Relaxed structures from a DFT study of CH2CHCHC adsorbed on Rh(211)

They can include metastable forms and reference structures, such as a clean host or a free molecule. Learned potentials proposed many of the starting structures, and made any amorphous part.

A slab (C4H4Rh72), relaxed in rev-vdW-DF2 with the first 36 atoms held:
80
Lattice="10.4379 0 0 -2.0876 10.227 0 0 0 25" pbc="T T F"
Rh 9.394 0.852 6
Rh 7.307 2.557 6
Rh 5.219 4.261 6
Rh 3.131 5.966 6
Rh 1.044 7.67 6
Rh -1.044 9.375 6
Rh 3.479 0 6.778
Rh 1.392 1.704 6.778
Rh -0.696 3.409 6.778
Rh 7.654 5.114 6.778
Rh 5.567 6.818 6.778
Rh 3.479 8.523 6.778
Rh 5.915 0.852 7.556
Rh 3.827 2.557 7.556
Rh 1.74 4.261 7.556
Rh -0.348 5.966 7.556
Rh 8.002 7.67 7.556
Rh 5.915 9.375 7.556
Rh 0 0 8.334
Rh 8.35 1.704 8.334
Rh 6.263 3.409 8.334
Rh 4.175 5.114 8.334
Rh 2.088 6.818 8.334
Rh 0 8.523 8.334
Rh 2.436 0.852 9.112
Rh 0.348 2.557 9.112
Rh 8.698 4.261 9.112
Rh 6.611 5.966 9.112
Rh 4.523 7.67 9.112
Rh 2.436 9.375 9.112
Rh 6.959 0 9.89
Rh 4.871 1.704 9.89
Rh 2.783 3.409 9.89
Rh 0.696 5.114 9.89
Rh -1.392 6.818 9.89
Rh 6.959 8.523 9.89
Rh 9.391 0.852 10.64
Rh 3.124 5.95 10.648
Rh 1.017 7.666 10.628
Rh 7.294 2.543 10.652
Rh 5.21 4.244 10.652
Rh -1.061 9.366 10.65
Rh 1.374 1.686 11.402
Rh 9.726 3.384 11.403
Rh 7.641 5.09 11.4
Rh 5.542 6.792 11.418
Rh 3.469 8.499 11.4
Rh 1.372 10.205 11.395
Rh 5.916 0.856 12.176
Rh 3.821 2.573 12.195
Rh 1.74 4.243 12.183
Rh -0.326 5.953 12.192
Rh 8 7.67 12.178
Rh 5.92 9.379 12.167
Rh 8.342 1.705 13.033
Rh 6.252 3.421 13.028
Rh 2.065 6.842 13.004
Rh -0.001 8.526 13.023
Rh 8.339 10.22 13.033
Rh 4.156 5.095 13.177
Rh 2.414 0.816 13.691
Rh 0.314 2.533 13.707
Rh 8.697 4.253 13.704
Rh 6.653 5.947 13.711
Rh 2.419 9.401 13.698
Rh 4.509 7.669 13.828
Rh 4.853 1.646 14.408
Rh 9.025 6.783 14.413
Rh 6.927 8.472 14.414
Rh 4.837 10.187 14.411
Rh 2.748 3.248 14.491
Rh 0.704 5.094 14.47
C 3.263 6.297 14.53
C 2.376 5.988 15.632
H 4.524 4.276 16.166
H 1.926 6.842 16.156
C 3.536 3.835 16.339
C 2.394 4.704 16.303
H 1.588 4.515 17.02
H 3.514 3.022 17.072

A slab (C4H4Rh72), relaxed in rev-vdW-DF2 with the first 36 atoms held:
80
Lattice="10.4379 0 0 -2.0876 10.227 0 0 0 25" pbc="T T F"
Rh 9.394 0.852 6
Rh 7.307 2.557 6
Rh 5.219 4.261 6
Rh 3.131 5.966 6
Rh 1.044 7.67 6
Rh -1.044 9.375 6
Rh 3.479 0 6.778
Rh 1.392 1.704 6.778
Rh -0.696 3.409 6.778
Rh 7.654 5.114 6.778
Rh 5.567 6.818 6.778
Rh 3.479 8.523 6.778
Rh 5.915 0.852 7.556
Rh 3.827 2.557 7.556
Rh 1.74 4.261 7.556
Rh -0.348 5.966 7.556
Rh 8.002 7.67 7.556
Rh 5.915 9.375 7.556
Rh 0 0 8.334
Rh 8.35 1.704 8.334
Rh 6.263 3.409 8.334
Rh 4.175 5.114 8.334
Rh 2.088 6.818 8.334
Rh 0 8.523 8.334
Rh 2.436 0.852 9.112
Rh 0.348 2.557 9.112
Rh 8.698 4.261 9.112
Rh 6.611 5.966 9.112
Rh 4.523 7.67 9.112
Rh 2.436 9.375 9.112
Rh 6.959 0 9.89
Rh 4.871 1.704 9.89
Rh 2.783 3.409 9.89
Rh 0.696 5.114 9.89
Rh -1.392 6.818 9.89
Rh 6.959 8.523 9.89
Rh 7.302 2.541 10.648
Rh 5.222 4.241 10.634
Rh 3.117 5.96 10.639
Rh 1.026 7.663 10.65
Rh -1.053 9.371 10.649
Rh 9.389 0.848 10.653
Rh 1.371 1.685 11.399
Rh 9.721 3.392 11.41
Rh 7.625 5.097 11.422
Rh 5.559 6.808 11.398
Rh 3.467 8.491 11.417
Rh 1.371 10.209 11.407
Rh 5.919 0.843 12.174
Rh 3.823 2.555 12.184
Rh 1.738 4.258 12.185
Rh -0.355 5.967 12.191
Rh 7.992 7.677 12.177
Rh 5.917 9.366 12.175
Rh 4.147 5.076 12.946
Rh 0.001 0.005 13.049
Rh 8.351 1.698 13.046
Rh 6.281 3.372 13.006
Rh 2.041 6.834 12.986
Rh -0.016 8.53 13.04
Rh 2.426 0.874 13.71
Rh 0.354 2.553 13.71
Rh 8.678 4.257 13.717
Rh 2.421 9.37 13.702
Rh 6.583 5.929 13.827
Rh 4.473 7.656 13.825
Rh 4.852 1.653 14.412
Rh 0.679 5.089 14.447
Rh 8.985 6.786 14.417
Rh 6.952 8.529 14.428
Rh 4.83 10.177 14.418
Rh 2.817 3.431 14.515
C 4.747 5.866 14.675
C 4.185 4.946 15.642
H 2.115 6.891 15.748
C 1.803 5.879 16.04
H 4.928 4.299 16.127
C 2.863 4.902 16.203
H 1.055 5.877 16.846
H 2.746 4.193 17.031

A slab (C4H4Rh72), relaxed in rev-vdW-DF2 with the first 36 atoms held:
80
Lattice="10.4379 0 0 -2.0876 10.227 0 0 0 25" pbc="T T F"
Rh 9.394 0.852 6
Rh 7.307 2.557 6
Rh 5.219 4.261 6
Rh 3.131 5.966 6
Rh 1.044 7.67 6
Rh -1.044 9.375 6
Rh 3.479 0 6.778
Rh 1.392 1.704 6.778
Rh -0.696 3.409 6.778
Rh 7.654 5.114 6.778
Rh 5.567 6.818 6.778
Rh 3.479 8.523 6.778
Rh 5.915 0.852 7.556
Rh 3.827 2.557 7.556
Rh 1.74 4.261 7.556
Rh -0.348 5.966 7.556
Rh 8.002 7.67 7.556
Rh 5.915 9.375 7.556
Rh 0 0 8.334
Rh 8.35 1.704 8.334
Rh 6.263 3.409 8.334
Rh 4.175 5.114 8.334
Rh 2.088 6.818 8.334
Rh 0 8.523 8.334
Rh 2.436 0.852 9.112
Rh 0.348 2.557 9.112
Rh 8.698 4.261 9.112
Rh 6.611 5.966 9.112
Rh 4.523 7.67 9.112
Rh 2.436 9.375 9.112
Rh 6.959 0 9.89
Rh 4.871 1.704 9.89
Rh 2.783 3.409 9.89
Rh 0.696 5.114 9.89
Rh -1.392 6.818 9.89
Rh 6.959 8.523 9.89
Rh 9.388 0.838 10.643
Rh 7.3 2.55 10.632
Rh 5.208 4.255 10.638
Rh 3.121 5.953 10.654
Rh 1.037 7.66 10.652
Rh -1.046 9.366 10.651
Rh 1.373 1.684 11.399
Rh 9.712 3.389 11.419
Rh 7.632 5.09 11.424
Rh 5.556 6.79 11.418
Rh 3.463 8.491 11.406
Rh 1.372 10.201 11.401
Rh 5.9 0.834 12.147
Rh 3.827 2.551 12.179
Rh 1.738 4.263 12.176
Rh -0.373 5.938 12.188
Rh 7.995 7.66 12.178
Rh 5.914 9.371 12.177
Rh 8.356 1.706 13.018
Rh 6.268 3.39 13.008
Rh 4.169 5.099 13.009
Rh 2.085 6.821 13.043
Rh -0.002 8.519 13.046
Rh 8.341 10.223 13.029
Rh 2.423 0.832 13.695
Rh 0.376 2.551 13.699
Rh 4.512 7.651 13.694
Rh 2.426 9.367 13.707
Rh 6.588 5.951 13.804
Rh 8.685 4.256 13.908
Rh 6.944 0.021 14.433
Rh 4.887 1.698 14.443
Rh 2.764 3.352 14.415
Rh 0.707 5.08 14.421
Rh -1.389 6.837 14.418
Rh 6.908 8.501 14.416
C 6.961 2.143 14.587
C 7.823 2.922 15.478
H 5.494 4.497 15.679
C 6.426 5.08 15.724
C 7.642 4.285 15.883
H 8.604 2.36 16.005
H 6.357 5.92 16.427
H 8.372 4.646 16.616

A slab (C4H4Rh72), relaxed in rev-vdW-DF2 with the first 36 atoms held:
80
Lattice="10.4379 0 0 -2.0876 10.227 0 0 0 25" pbc="T T F"
Rh 9.394 0.852 6
Rh 7.307 2.557 6
Rh 5.219 4.261 6
Rh 3.131 5.966 6
Rh 1.044 7.67 6
Rh -1.044 9.375 6
Rh 3.479 0 6.778
Rh 1.392 1.704 6.778
Rh -0.696 3.409 6.778
Rh 7.654 5.114 6.778
Rh 5.567 6.818 6.778
Rh 3.479 8.523 6.778
Rh 5.915 0.852 7.556
Rh 3.827 2.557 7.556
Rh 1.74 4.261 7.556
Rh -0.348 5.966 7.556
Rh 8.002 7.67 7.556
Rh 5.915 9.375 7.556
Rh 0 0 8.334
Rh 8.35 1.704 8.334
Rh 6.263 3.409 8.334
Rh 4.175 5.114 8.334
Rh 2.088 6.818 8.334
Rh 0 8.523 8.334
Rh 2.436 0.852 9.112
Rh 0.348 2.557 9.112
Rh 8.698 4.261 9.112
Rh 6.611 5.966 9.112
Rh 4.523 7.67 9.112
Rh 2.436 9.375 9.112
Rh 6.959 0 9.89
Rh 4.871 1.704 9.89
Rh 2.783 3.409 9.89
Rh 0.696 5.114 9.89
Rh -1.392 6.818 9.89
Rh 6.959 8.523 9.89
Rh 7.3 2.537 10.647
Rh 5.212 4.245 10.648
Rh 3.107 5.962 10.624
Rh -1.048 9.375 10.64
Rh 9.382 0.838 10.653
Rh 1.027 7.662 10.652
Rh 1.374 1.682 11.405
Rh 9.727 3.385 11.402
Rh 7.632 5.092 11.415
Rh 5.553 6.796 11.402
Rh 3.456 8.502 11.399
Rh 1.377 10.209 11.402
Rh 5.905 0.867 12.2
Rh 3.823 2.533 12.187
Rh 1.758 4.26 12.181
Rh -0.353 5.967 12.178
Rh 8.005 7.676 12.169
Rh 5.912 9.381 12.179
Rh 10.428 0.004 13.037
Rh 8.335 1.717 13.028
Rh 4.148 5.142 13.015
Rh 2.084 6.815 13.019
Rh -0.012 8.523 13.035
Rh 6.254 3.401 13.135
Rh 2.396 0.831 13.701
Rh 0.355 2.557 13.706
Rh 8.737 4.247 13.714
Rh 4.506 7.7 13.705
Rh 2.418 9.329 13.694
Rh 6.592 5.961 13.835
Rh 0.675 5.081 14.414
Rh 9.01 6.77 14.413
Rh 6.924 8.484 14.411
Rh 4.845 10.173 14.411
Rh 4.822 1.581 14.498
Rh 2.816 3.393 14.463
C 5.338 4.568 14.514
C 4.612 4.014 15.64
C 5.221 2.779 16.201
H 6.31 2.79 16.337
H 4.108 4.72 16.324
C 4.475 1.678 16.669
H 3.398 1.76 16.836
H 4.982 0.872 17.201
